Relaxed point defects in Sc2Te5O13 (P-1)

Each is one defect in a periodic cell, named by the atoms that it adds and removes. Nearby atoms may have rearranged, and its site needn't be the most stable one. Unless it was free, the lattice is the bulk crystal's, which may come from another functional.

One interstitial O atom (O79Sc12Te30, charge -1, atomic moments summing to 0.8 μB), loosely relaxed in r2SCAN+rVV10:
121
Lattice="-8.9409 -8.2019 -0.006 7.26 0.4772 10.3463 -10.852 8.2041 -0.0161" pbc="T T T"
O -2.976 1.43 0.118
O -16.224 1.451 0.095
O -9.591 1.457 0.109
Te -13.629 5.061 0.234
Te -9.366 -3.076 0.256
Te -7.011 5.1 0.255
O -12.067 2.693 0.467
O -5.415 2.743 0.51
O -7.805 -5.403 0.626
O -0.908 -0.074 0.837
O -14.04 0.03 0.898
O -7.42 0.109 0.885
Te -12.491 -1.11 0.987
Te -10.141 7.096 1.026
Te -5.924 -1.1 1.089
O -11.846 -4.138 1.247
O -5.327 -4.101 1.159
O -9.645 4.095 1.179
O -18.134 0.243 1.886
O -11.477 0.195 1.882
O -4.87 0.246 1.865
Sc -9.271 0.447 1.939
Sc -15.901 0.462 1.935
Sc -2.69 0.416 1.98
O -9.029 -1.69 2.174
O -1.249 2.042 2.306
O -14.438 2.284 2.279
O -7.826 2.325 2.274
O -2.678 -1.709 2.391
O -6.915 6.511 2.354
Sc -12.397 2.188 2.503
Sc -5.738 2.201 2.539
Sc -8.073 -5.789 2.678
O -13.067 -1.75 2.892
O -10.75 6.482 2.92
O -6.006 -6.16 2.955
O -6.466 -1.541 2.964
O -10.325 2.135 2.966
O -3.7 2.093 3.002
Te -4.834 -4.668 3.086
Te -2.283 3.396 3.111
Te -9.05 3.507 3.07
O -12.302 4.129 3.085
O -5.742 4.139 3.12
O -9.338 -4.059 3.207
O -7.032 -4.047 3.408
Te -8.099 -2.435 3.686
Te -5.766 5.923 3.733
Te -1.527 -2.311 3.757
O -15.159 0.082 3.988
O -8.657 0.123 3.972
O -1.953 0.046 4.059
O -12.745 1.422 4.465
O -6.168 1.388 4.453
O 0.474 1.455 4.535
Te -11.355 -0.581 4.923
Te -4.77 -0.588 4.913
Te 1.871 -0.55 4.934
O -8.52 2.807 4.948
O -4.32 -5.418 4.992
O -1.974 2.746 4.997
O -8.294 5.913 5.348
O -10.65 -2.314 5.367
O -4.017 -2.302 5.351
Te -1.132 1.027 5.446
Te -14.369 1.086 5.386
Te -7.803 1.062 5.355
O -12.984 -0.897 5.841
O -6.391 -0.922 5.836
O 0.224 -0.837 5.863
O -10.549 0.376 6.344
O -3.982 0.376 6.351
O 2.687 0.382 6.365
Te -4.389 2.75 6.546
Te -6.711 -5.416 6.583
Te -11.005 2.768 6.561
O -4.389 4.545 7.135
O -6.772 -3.642 7.208
O -0.181 -3.637 7.163
Te -10.073 -3.012 7.226
Te -3.459 -3.023 7.224
Te -7.738 5.17 7.216
O -8.797 -1.631 7.308
O -2.193 -1.624 7.296
O -6.454 6.542 7.307
O -1.768 -5.977 7.437
O -6.018 2.245 7.423
O 0.58 2.229 7.39
Sc -6.743 -1.7 7.778
Sc -0.15 -1.707 7.803
Sc -4.405 6.472 7.77
O -9.833 2.196 7.928
O -3.227 2.183 7.924
O -5.587 -5.985 8.003
O -4.676 -1.834 8.026
O 1.913 -1.838 8.035
O -2.337 6.378 8.048
Sc -3.196 0.06 8.346
Sc 3.403 0.045 8.395
Sc -9.788 0.065 8.363
O -7.594 0.276 8.415
O -0.997 0.276 8.427
O 5.6 0.254 8.436
O -2.845 -3.586 9.087
O -7.143 4.57 9.092
O -0.508 4.609 9.111
Te -6.594 1.603 9.303
Te 0.024 1.6 9.302
Te -2.35 -6.644 9.353
O -11.62 0.464 9.41
O -5.041 0.458 9.393
O 1.565 0.463 9.371
O -7.023 -2.222 9.813
O -0.443 -2.203 9.809
O -4.707 5.913 9.772
Te -3.137 3.595 10.043
Te -5.426 -4.613 10.082
Te 1.089 -4.601 10.084
O -9.485 -0.959 10.177
O -2.924 -0.951 10.157
O 3.691 -1.003 10.182

One interstitial Sc atom (O78Sc13Te30, charge +3), loosely relaxed in r2SCAN+rVV10:
121
Lattice="-8.9409 -8.2019 -0.006 7.26 0.4772 10.3463 -10.852 8.2041 -0.0161" pbc="T T T"
O -16.218 1.469 0.043
O -9.521 1.479 0.015
O -3.033 1.391 0.068
Te -7.009 5.104 0.222
Te -13.641 5.081 0.264
Te -9.274 -3.016 0.403
O -12.011 2.669 0.428
O -7.823 -5.435 0.522
O -5.453 2.733 0.534
Te -5.771 -1.029 0.81
O -14.037 -0.012 0.874
O -0.836 0.045 0.896
O -7.385 0.167 0.858
O -5.355 -4.024 1.018
Te -10.129 7.091 1.016
Te -12.508 -1.161 1.065
O -11.948 -4.152 1.207
O -9.598 4.094 1.189
O -18.08 0.244 1.874
O -11.457 0.181 1.872
O -4.896 0.216 1.896
Sc -15.892 0.508 1.923
Sc -9.233 0.458 1.946
Sc -2.687 0.487 1.973
O -14.44 2.243 2.136
O -8.715 -1.709 2.181
O -2.609 -1.645 2.273
O -1.295 2.166 2.283
O -7.839 2.326 2.292
O -6.92 6.588 2.384
Sc -8.139 -6.071 2.517
Sc -12.358 2.201 2.468
Sc -5.753 2.256 2.554
Te -4.716 -4.574 2.774
O -6.091 -5.855 2.882
O -12.348 4.164 2.934
O -10.724 6.516 2.88
O -13.09 -1.68 2.952
O -10.321 2.125 2.955
O -3.731 2.141 3.038
Te -9.064 3.522 3.078
Te -2.376 3.475 3.122
O -5.801 4.19 3.182
O -8.724 -4.203 3.264
O -6.375 -2.85 3.67
Te -1.533 -2.299 3.685
Te -5.813 5.97 3.77
Te -8.245 -2.496 3.86
O -8.586 0.106 3.928
O -2.062 0.074 4.049
O -15.298 0.336 4.008
O 0.423 1.314 4.471
O -6.163 1.413 4.488
O -12.861 1.657 4.478
Te 1.812 -0.663 4.948
Te -4.556 -0.35 4.901
O -3.76 -2.116 5.049
Te -11.442 -0.482 4.965
O -8.559 2.783 4.982
O -1.925 2.753 5
O -4.453 -5.095 5.057
Te -7.817 1.077 5.349
O -10.727 -2.209 5.359
Te -1.19 1.036 5.44
Te -14.474 1.315 5.39
O -8.226 5.863 5.354
Sc -5.418 -3.181 5.522
O -6.126 -1.091 5.791
O 0.182 -1.009 5.851
O -13.066 -0.72 5.894
O -10.566 0.496 6.346
O 2.502 0.32 6.45
Te -6.946 -5.646 6.486
O -3.88 0.442 6.456
Te -11.096 2.808 6.57
Te -4.43 2.857 6.59
O -7.061 -3.652 6.697
Te -10.069 -2.97 7.199
O -4.574 4.641 7.17
Te -7.633 5.149 7.231
O -0.591 -3.608 7.299
O -8.784 -1.587 7.292
O -1.845 -6.011 7.393
Te -2.969 -3.207 7.366
O -6.045 2.216 7.38
O 0.395 2.21 7.387
O -6.501 6.647 7.385
O -2.244 -1.496 7.539
O -4.802 -2.613 7.553
Sc -6.743 -1.664 7.795
Sc -0.124 -1.627 7.845
Sc -4.424 6.578 7.797
O -5.787 -5.96 7.949
O 1.838 -2.069 8.036
O -9.931 2.279 7.966
O -3.305 2.33 8.028
O -2.344 6.409 8.029
Sc -9.802 0.096 8.377
Sc 3.472 0.151 8.386
O -7.611 0.277 8.375
Sc -3.077 0.237 8.514
O -0.968 0.341 8.534
O 5.569 0.31 8.494
O -7.062 4.574 9.107
O -0.517 4.617 9.087
O -2.836 -3.608 9.217
O -5.082 0.266 9.262
Te -6.548 1.546 9.274
Te -2.344 -6.6 9.398
O 1.56 0.409 9.426
O -11.642 0.47 9.392
Te -0.055 1.703 9.445
O -7.019 -2.287 9.718
O -4.758 6.076 9.84
Te 1.054 -4.624 9.944
O -0.406 -2.154 9.872
Te -3.122 3.668 10.008
Te -5.471 -4.609 10.064
O -9.47 -0.955 10.154
O 3.482 -1.005 10.215
O -2.897 -0.928 10.281

One interstitial Te atom (O78Sc12Te31, charge +6), loosely relaxed in r2SCAN+rVV10:
121
Lattice="-8.9409 -8.2019 -0.006 7.26 0.4772 10.3463 -10.852 8.2041 -0.0161" pbc="T T T"
O -3.01 1.557 0.02
O -9.449 1.486 0.05
O -15.975 1.559 0.087
Te -13.659 5.053 0.219
O -7.773 -5.626 0.295
Te -9.32 -3.074 0.346
Te -7.105 5.05 0.278
O -12.002 2.675 0.517
O -5.512 2.707 0.494
Te -5.715 -1.04 0.777
O -7.438 0.116 0.837
Te -12.458 -1.185 0.88
Te -10.213 7.021 0.869
O -0.852 0.095 0.966
O -13.882 0.325 1.003
O -5.529 -3.94 1.054
O -12.073 -4.04 1.151
O -9.671 4.061 1.214
O -18.098 0.111 1.741
O -11.361 0.074 1.769
O -4.834 0.243 1.845
Sc -2.695 0.703 1.842
Sc -15.988 0.396 1.866
Sc -9.259 0.452 1.955
O -10.215 -5.744 2.174
O -15.737 -1.69 2.214
Sc -8.224 -6.273 2.274
O -9.146 -1.669 2.306
Sc -12.37 1.797 2.348
O -7.86 2.263 2.306
Sc -5.762 2.214 2.497
O -14 3.088 2.583
O -6.121 -6.11 2.72
O -7.8 -4.16 2.93
Te -5.908 -4.236 2.854
O -13.007 -1.718 2.871
Te -11.427 -4.551 3.003
O -2.691 -2.479 3.011
O -10.38 2.08 2.987
O -3.693 2.199 3.015
O -10.743 6.432 2.984
O -6.424 -1.901 3.062
Te -9.079 3.461 3.094
O -5.714 4.12 3.136
O -1.911 0.113 3.734
Te -5.713 5.924 3.661
O -15.164 0.234 3.834
Te -8.144 -2.009 3.87
O -8.421 -0.01 4
Te -3.17 -4.022 4.117
Te -1.28 -1.624 4.237
O 0.534 1.403 4.31
O -6.021 1.18 4.435
O -12.725 1.326 4.39
Te -4.844 -0.575 4.815
O -1.5 -4.119 4.869
Te -11.324 -0.562 4.919
Te 1.955 -0.565 4.858
O -8.359 2.723 4.932
O -1.668 3.05 4.888
O -4.089 -5.342 5.147
O -4.067 -2.708 5.249
O -10.608 -2.283 5.334
O -8.226 5.901 5.301
Te -14.306 0.941 5.355
Te -7.622 1.095 5.547
Te -0.91 1.449 5.519
O -6.393 -1.031 5.803
O -13.005 -0.869 5.796
O 0.311 -0.851 5.814
O -3.961 0.23 6.252
O 2.71 0.44 6.264
Te -6.76 -5.352 6.447
O -10.556 0.395 6.359
Te -4.45 2.778 6.504
Te -11.024 2.807 6.569
O 0.37 2.266 6.884
O -6.176 2.132 7.051
O -7.023 -3.651 7.168
Te -10.061 -3.061 7.197
O -4.637 4.52 7.166
Te -7.738 5.21 7.161
O -1.827 -6.01 7.331
O -2.205 -1.736 7.323
O -8.824 -1.639 7.318
O -6.475 6.595 7.279
O -0.143 -3.688 7.382
Te -3.406 -3.177 7.441
Sc -4.44 6.468 7.748
Sc -6.784 -1.74 7.812
Sc -0.15 -1.689 7.822
O -4.695 -1.936 8.009
O 1.929 -1.774 8.003
O -3.463 2.127 7.985
O 3.041 2.212 8
O -2.384 6.304 7.977
O -10.027 2.133 8.134
Sc -9.88 -0.055 8.327
Sc -3.302 -0.027 8.262
Sc 3.351 0.075 8.28
O -1.095 0.28 8.416
O 5.5 0.29 8.394
O -7.681 0.251 8.507
O -7.149 4.607 9.105
O -0.6 4.564 9.117
Te -2.392 -6.613 9.244
O -2.831 -3.667 9.24
O -11.77 0.303 9.364
O -5.128 0.346 9.35
O 1.507 0.417 9.399
Te -6.662 1.575 9.356
Te -0.211 1.575 9.454
Te 1.09 -4.706 9.778
O -7.132 -2.221 9.827
O -0.465 -2.135 9.833
O -4.762 6.008 9.78
Te -5.586 -4.536 9.984
Te -3.129 3.628 10.018
O -9.661 -1.022 10.2
O -3.025 -1.031 10.192
O 3.608 -0.927 10.293

One interstitial Te atom (O78Sc12Te31, charge +4), loosely relaxed in r2SCAN+rVV10:
121
Lattice="-8.9409 -8.2019 -0.006 7.26 0.4772 10.3463 -10.852 8.2041 -0.0161" pbc="T T T"
O -3.031 1.441 0.111
O -9.513 1.493 0.07
O -16.044 1.567 0.169
Te -9.401 -3.114 0.281
Te -7.082 5.038 0.289
Te -13.679 5.096 0.295
O -7.851 -5.646 0.375
O -12.037 2.704 0.543
O -5.516 2.685 0.51
Te -5.829 -1.067 0.828
O -7.493 0.066 0.834
Te -12.485 -1.18 0.919
O -14.001 0.146 0.921
Te -10.102 7.021 0.871
O -0.708 0.178 1.038
O -12.064 -4.124 1.215
O -9.675 4.061 1.239
O -5.702 -4.003 1.303
O -17.983 0.087 1.746
O -11.434 0.138 1.784
O -4.936 0.202 1.877
Sc -9.3 0.455 1.924
Sc -2.724 0.491 1.921
Sc -15.881 0.568 2.05
O -10.288 -5.883 2.238
Sc -8.331 -6.437 2.305
O -15.771 -1.616 2.284
O -7.831 2.283 2.302
O -9.366 -1.629 2.408
O -2.482 -1.62 2.407
Sc -12.273 1.919 2.443
O -14.307 2.376 2.382
Sc -5.76 2.191 2.539
O -6.308 -6.123 2.877
O -13.04 -1.662 2.92
O -8.182 -4.221 2.953
O -6.634 -1.933 2.995
O -10.282 2.047 3.029
O -10.587 6.542 2.994
Te -6.323 -4.232 3.1
O -3.727 2.082 3.068
Te -9.034 3.47 3.12
Te -2.51 3.527 3.091
O -5.695 4.146 3.101
Te -3.395 -4.287 3.489
O -12.361 3.916 3.464
Te -5.745 5.933 3.686
Te -8.308 -1.921 3.921
Te -1.349 -1.781 3.933
O -8.431 0.053 4.006
O -15.196 0.227 4.032
O -1.818 0.152 4.018
O 0.513 1.383 4.437
O -12.668 1.287 4.481
O -6.083 1.353 4.492
Te -11.394 -0.579 4.939
Te -4.78 -0.627 4.923
Te 1.888 -0.591 4.921
O -8.423 2.785 4.987
O -1.79 2.874 4.953
O -3.864 -5.238 5.082
O -4.026 -2.37 5.366
O -10.705 -2.322 5.394
O -8.279 5.873 5.382
Te -14.272 1.026 5.459
Te -1.009 1.257 5.548
Te -7.607 1.165 5.587
O -6.423 -0.943 5.841
O 0.204 -0.927 5.796
O -13.06 -0.847 5.867
O -3.97 0.337 6.318
O -10.589 0.371 6.377
O 2.602 0.379 6.379
Te -6.755 -5.444 6.543
Te -4.469 2.769 6.539
Te -10.99 2.75 6.615
O -6.193 2.154 7.136
O -6.873 -3.673 7.176
Te -10.116 -3.083 7.235
O 0.464 2.211 7.157
O -4.648 4.523 7.205
Te -7.784 5.194 7.235
O -0.196 -3.682 7.261
Te -3.511 -3.072 7.291
O -8.852 -1.684 7.314
O -2.24 -1.683 7.324
O -1.801 -6.033 7.387
O -6.511 6.574 7.353
Sc -6.805 -1.763 7.813
Sc -0.202 -1.72 7.795
Sc -4.474 6.448 7.806
O -4.73 -1.855 8.041
O -3.47 2.161 8.031
O 3.204 2.173 8.029
O -2.415 6.292 8.034
O 1.865 -1.808 8.062
O -9.937 2.165 8.105
Sc -9.859 -0.043 8.331
Sc -3.296 0.01 8.324
Sc 3.362 0.058 8.352
O -1.087 0.271 8.447
O -7.695 0.234 8.511
O 5.537 0.25 8.481
O -0.573 4.537 9.141
O -2.907 -3.635 9.17
O -7.22 4.614 9.213
Te -2.382 -6.608 9.31
O -11.716 0.357 9.378
O -5.125 0.375 9.403
O 1.502 0.431 9.434
Te -6.698 1.548 9.412
Te -0.163 1.587 9.409
O -7.123 -2.227 9.835
O -0.503 -2.219 9.808
O -4.788 5.994 9.842
Te 1.052 -4.646 9.994
Te -3.158 3.633 10.044
Te -5.545 -4.619 10.05
O -9.678 -1.072 10.166
O -3.008 -0.996 10.2
O 3.572 -0.945 10.286

One interstitial Te atom (O78Sc12Te31, charge +5, atomic moments summing to 0.9 μB), loosely relaxed in r2SCAN+rVV10:
121
Lattice="-8.9409 -8.2019 -0.006 7.26 0.4772 10.3463 -10.852 8.2041 -0.0161" pbc="T T T"
O -9.423 1.486 0.042
O -3.016 1.529 0.048
O -16.004 1.557 0.098
Te -13.655 5.043 0.221
O -7.802 -5.646 0.295
Te -9.34 -3.102 0.3
Te -7.098 5.041 0.276
O -11.973 2.654 0.485
O -5.509 2.704 0.51
Te -5.715 -1.051 0.792
O -7.433 0.103 0.843
Te -12.468 -1.192 0.874
Te -10.198 7.004 0.868
O -0.812 0.11 1.015
O -13.883 0.292 0.997
O -5.583 -3.972 1.139
O -12.066 -4.056 1.163
O -9.66 4.059 1.204
O -18.067 0.082 1.727
O -11.352 0.057 1.752
O -4.841 0.229 1.859
Sc -15.973 0.421 1.882
Sc -9.257 0.447 1.944
Sc -2.697 0.665 1.875
O -10.244 -5.78 2.172
O -15.741 -1.676 2.212
Sc -8.275 -6.346 2.258
O -9.197 -1.662 2.327
Sc -12.333 1.784 2.34
O -7.855 2.266 2.312
O -13.97 2.959 2.438
Sc -5.762 2.208 2.533
O -6.189 -6.134 2.737
Te -6.068 -4.253 2.93
O -7.959 -4.193 2.888
O -2.596 -2.308 2.867
O -13.009 -1.713 2.863
Te -11.423 -4.574 3.021
O -10.363 2.074 2.975
O -3.698 2.184 3.029
O -10.665 6.448 3.006
O -6.476 -1.942 3.054
Te -9.075 3.464 3.099
O -5.712 4.137 3.129
Te -5.717 5.938 3.659
O -1.861 0.133 3.799
O -15.167 0.256 3.835
Te -3.263 -4.028 3.889
Te -8.197 -1.995 3.881
O -8.42 0 4
Te -1.267 -1.685 4.197
O 0.539 1.402 4.318
O -12.708 1.302 4.394
O -6.06 1.311 4.467
O -1.576 -4.102 4.646
Te -11.347 -0.564 4.925
Te -4.778 -0.632 4.888
Te 1.956 -0.557 4.872
O -8.445 2.731 4.949
O -1.691 3.002 4.887
O -4.077 -5.338 5.118
O -10.591 -2.283 5.337
Te -14.318 0.999 5.344
O -8.232 5.9 5.313
O -4.032 -2.446 5.365
Te -7.618 1.112 5.534
Te -0.921 1.392 5.508
O -6.399 -0.967 5.827
O -13.001 -0.913 5.8
O 0.337 -0.807 5.86
O -3.943 0.282 6.296
O 2.754 0.438 6.268
O -10.575 0.393 6.369
Te -6.758 -5.364 6.456
Te -4.439 2.756 6.528
Te -11.022 2.804 6.563
O 0.387 2.261 6.901
O -6.983 -3.64 7.149
O -6.149 2.128 7.137
Te -10.055 -3.064 7.194
O -4.623 4.509 7.179
Te -7.744 5.205 7.166
O -1.829 -5.99 7.349
O -0.134 -3.664 7.304
O -2.196 -1.708 7.338
O -8.822 -1.639 7.32
O -6.473 6.581 7.293
Te -3.431 -3.125 7.365
Sc -4.437 6.456 7.74
Sc -6.78 -1.729 7.813
Sc -0.145 -1.682 7.814
O -4.7 -1.913 8.041
O 1.934 -1.781 8.019
O -3.422 2.142 8.009
O 3.048 2.206 8.014
O -2.379 6.293 7.982
O -10.014 2.158 8.113
Sc -9.87 -0.044 8.326
Sc -3.273 -0.015 8.291
Sc 3.362 0.071 8.291
O -1.07 0.281 8.432
O 5.507 0.29 8.398
O -7.678 0.257 8.514
O -0.572 4.548 9.111
O -7.169 4.597 9.115
Te -2.386 -6.606 9.24
O -2.84 -3.666 9.189
Te -6.643 1.583 9.345
O -11.765 0.308 9.359
O -5.114 0.361 9.351
O 1.526 0.408 9.414
Te -0.181 1.576 9.459
Te 1.08 -4.69 9.834
O -7.13 -2.216 9.828
O -0.461 -2.172 9.819
O -4.765 6.004 9.781
Te -5.576 -4.557 10.001
Te -3.107 3.627 10
O -9.674 -1.046 10.182
O -3.006 -1.029 10.183
O 3.616 -0.938 10.298

One interstitial Te atom (O78Sc12Te31, charge +3, atomic moments summing to 0.7 μB), loosely relaxed in r2SCAN+rVV10:
121
Lattice="-8.9409 -8.2019 -0.006 7.26 0.4772 10.3463 -10.852 8.2041 -0.0161" pbc="T T T"
O -9.516 1.479 0.052
O -3.026 1.467 0.109
O -16.07 1.598 0.19
Te -9.395 -3.126 0.274
Te -13.688 5.094 0.33
Te -7.096 5.054 0.304
O -7.851 -5.593 0.392
O -12.054 2.617 0.412
O -5.521 2.686 0.499
Te -5.823 -1.053 0.825
O -7.467 0.09 0.844
Te -12.522 -1.159 0.943
Te -10.098 7.069 0.88
O -13.923 0.238 1.002
O -0.679 0.23 1.074
O -12.068 -4.115 1.225
O -9.718 4.036 1.213
O -5.637 -3.974 1.268
O -17.963 0.118 1.765
O -11.404 0.097 1.794
O -4.915 0.213 1.865
Sc -9.296 0.428 1.9
Sc -2.71 0.519 1.909
Sc -15.843 0.592 2.034
O -15.719 -1.651 2.201
Sc -8.294 -6.367 2.33
O -10.264 -5.822 2.272
O -2.468 -1.599 2.28
Sc -12.331 1.919 2.327
O -7.869 2.309 2.316
O -9.279 -1.679 2.367
Sc -5.797 2.187 2.526
O -14.317 2.426 2.554
O -6.264 -6.097 2.867
O -13.024 -1.674 2.925
O -7.985 -4.128 3.008
O -10.333 1.98 2.986
O -12.219 3.996 3.031
O -10.568 6.55 2.971
Te -6.068 -4.228 3.104
O -6.532 -1.875 3.054
O -3.742 2.071 3.052
Te -9.153 3.449 3.097
Te -2.552 3.532 3.112
O -5.635 4.134 3.051
Te -5.746 5.916 3.663
Te -1.369 -1.881 3.797
Te -3.155 -4.424 3.923
Te -8.243 -2.041 3.879
O -8.468 0.012 4.001
O -15.23 0.078 4.01
O -1.849 0.083 3.992
O 0.475 1.396 4.428
O -12.813 1.379 4.538
O -6.144 1.409 4.508
Te -11.4 -0.574 4.945
Te 1.874 -0.611 4.923
Te -4.81 -0.579 4.954
O -8.563 2.732 4.967
O -1.866 2.815 4.968
O -4.364 -5.551 5.17
O -10.623 -2.282 5.347
O -4.139 -2.305 5.448
O -8.275 5.867 5.374
Te -14.412 0.918 5.496
Te -7.721 1.098 5.496
Te -1.057 1.179 5.502
O 0.192 -0.94 5.795
O -13.02 -0.959 5.855
O -6.455 -0.875 5.876
O -10.595 0.384 6.383
O -3.978 0.379 6.352
O 2.61 0.372 6.366
Te -6.805 -5.429 6.56
Te -11.027 2.752 6.601
Te -4.455 2.76 6.579
O -6.912 -3.655 7.204
O -0.229 -3.676 7.236
Te -10.076 -3.057 7.234
O 0.442 2.173 7.234
Te -7.757 5.19 7.248
Te -3.528 -3.049 7.294
O -2.253 -1.665 7.326
O -8.839 -1.639 7.329
O -6.116 2.125 7.299
O -4.631 4.509 7.262
O -6.497 6.583 7.347
O -1.83 -6.023 7.408
Sc -6.8 -1.731 7.838
Sc -0.203 -1.725 7.784
Sc -4.46 6.445 7.829
O 1.865 -1.821 8.044
O -3.362 2.177 8.017
O 3.187 2.182 8.025
O -2.401 6.297 8.021
O -4.739 -1.856 8.095
O -9.946 2.185 8.08
Sc -9.839 -0.007 8.343
Sc -3.263 0.015 8.355
Sc 3.366 0.062 8.352
O -7.681 0.259 8.521
O -1.07 0.256 8.456
O 5.543 0.256 8.517
O -0.566 4.558 9.121
O -2.908 -3.639 9.154
O -7.21 4.631 9.192
Te -2.377 -6.577 9.304
Te -6.631 1.61 9.315
O -11.702 0.396 9.383
O -5.112 0.402 9.382
O 1.513 0.433 9.424
Te -0.137 1.6 9.375
O -0.496 -2.234 9.801
O -7.136 -2.212 9.859
O -4.8 6.003 9.866
Te 1.061 -4.621 9.991
Te -3.153 3.612 9.996
Te -5.551 -4.598 10.051
O -9.679 -1.055 10.162
O -2.987 -1.003 10.207
O 3.545 -0.958 10.268

O in place of one Sc atom (O79Sc11Te30, charge +1, atomic moments summing to 1.7 μB), loosely relaxed in r2SCAN+rVV10:
120
Lattice="-8.9409 -8.2019 -0.006 7.26 0.4772 10.3463 -10.852 8.2041 -0.0161" pbc="T T T"
O -7.843 -5.582 0.063
O -16.047 1.42 0.071
O -9.645 1.441 0.069
O -3.025 1.418 0.115
Te -7.036 5.025 0.243
Te -13.65 5.078 0.236
Te -9.346 -3.136 0.298
O -12.095 2.737 0.533
O -5.459 2.696 0.492
Te -12.456 -1.141 0.946
O -14.101 0.035 0.906
O -7.5 0.044 0.937
Te -5.964 -1.114 0.981
O -0.827 0.053 0.98
Te -10.166 7.048 1.026
O -5.554 -4.187 1.222
O -12.003 -4.105 1.2
O -9.652 4.045 1.196
O -11.531 0.235 1.827
Sc -9.398 0.397 1.847
O -17.956 -0.029 1.907
O -4.929 0.172 1.893
Sc -2.734 0.287 1.863
Sc -15.991 0.389 2.023
O -10.145 -5.604 2.076
O -2.563 -1.845 2.327
O -14.358 2.462 2.286
O -7.713 2.479 2.312
O -6.731 6.347 2.296
O -9.333 -1.679 2.446
Sc -5.704 2.154 2.519
O -8.74 -5.605 2.587
Sc -12.351 2.207 2.565
O -6.551 -1.766 2.893
O -3.604 2.007 2.895
O -6.023 -6.228 3.032
O -12.974 -1.641 3.012
O -10.227 2.02 2.988
O -10.672 6.514 3.034
Te -4.916 -4.758 3.079
O -8.441 -4.503 3.133
Te -9.075 3.51 3.073
Te -2.677 3.616 3.122
O -12.038 4.096 3.202
O -5.175 4.068 3.24
Te -1.456 -2.338 3.789
Te -5.642 5.899 3.763
Te -8.152 -1.81 3.908
O -1.952 0.064 3.91
O -15.132 0.027 3.967
O -8.439 0.083 4.007
O -12.749 1.386 4.495
O -6.042 1.362 4.457
O 0.523 1.222 4.666
O -1.77 2.769 4.817
Te -4.733 -0.651 4.934
Te -11.385 -0.54 4.912
Te 1.666 -0.457 4.938
O -4.261 -5.428 4.999
O -8.379 2.853 4.988
O -10.551 -2.251 5.31
O -8.322 6.017 5.302
O -4.011 -2.368 5.409
Te -1.249 1.018 5.381
Te -14.4 1.059 5.392
Te -7.538 1.276 5.612
O -12.987 -0.954 5.825
O -6.394 -0.974 5.809
O 0.11 -0.977 5.876
O -3.979 0.345 6.349
O 2.586 0.45 6.317
O -10.609 0.388 6.376
Te -4.471 2.836 6.513
Te -6.767 -5.436 6.556
Te -10.963 2.749 6.597
O -6.256 2.322 6.973
O -4.617 4.593 7.139
O -6.786 -3.659 7.206
Te -10.07 -3.042 7.187
Te -7.743 5.32 7.185
O -0.118 -3.67 7.257
Te -3.5 -3.042 7.274
O -8.801 -1.652 7.281
O -6.47 6.696 7.305
O -2.227 -1.661 7.37
O 0.545 2.211 7.423
O -1.731 -5.972 7.468
Sc -6.767 -1.738 7.81
Sc -0.183 -1.724 7.818
Sc -4.421 6.549 7.804
O -5.623 -6.006 7.958
O 1.904 -1.724 8.046
O -9.786 2.144 7.959
O -2.36 6.325 8.003
O -4.699 -1.828 8.066
O -3.618 2.174 8.068
Sc -9.836 -0.011 8.348
Sc -3.276 0.048 8.4
Sc 3.452 0.122 8.442
O -1.072 0.305 8.429
O -7.635 0.237 8.471
O 5.635 0.291 8.491
O -0.512 4.557 9.049
O -7.134 4.661 9.022
O -2.898 -3.59 9.191
Te -0.032 1.619 9.3
Te -2.263 -6.569 9.385
O -11.633 0.392 9.438
O 1.517 0.459 9.446
O -5.122 0.361 9.498
Te -6.796 1.528 9.542
O -7.047 -2.266 9.812
O -0.464 -2.156 9.841
O -4.726 5.94 9.812
Te -5.482 -4.63 10.041
Te 1.132 -4.625 9.952
Te -3.204 3.596 10.035
O -9.544 -1.059 10.154
O -2.958 -0.97 10.287
O 3.708 -0.924 10.269
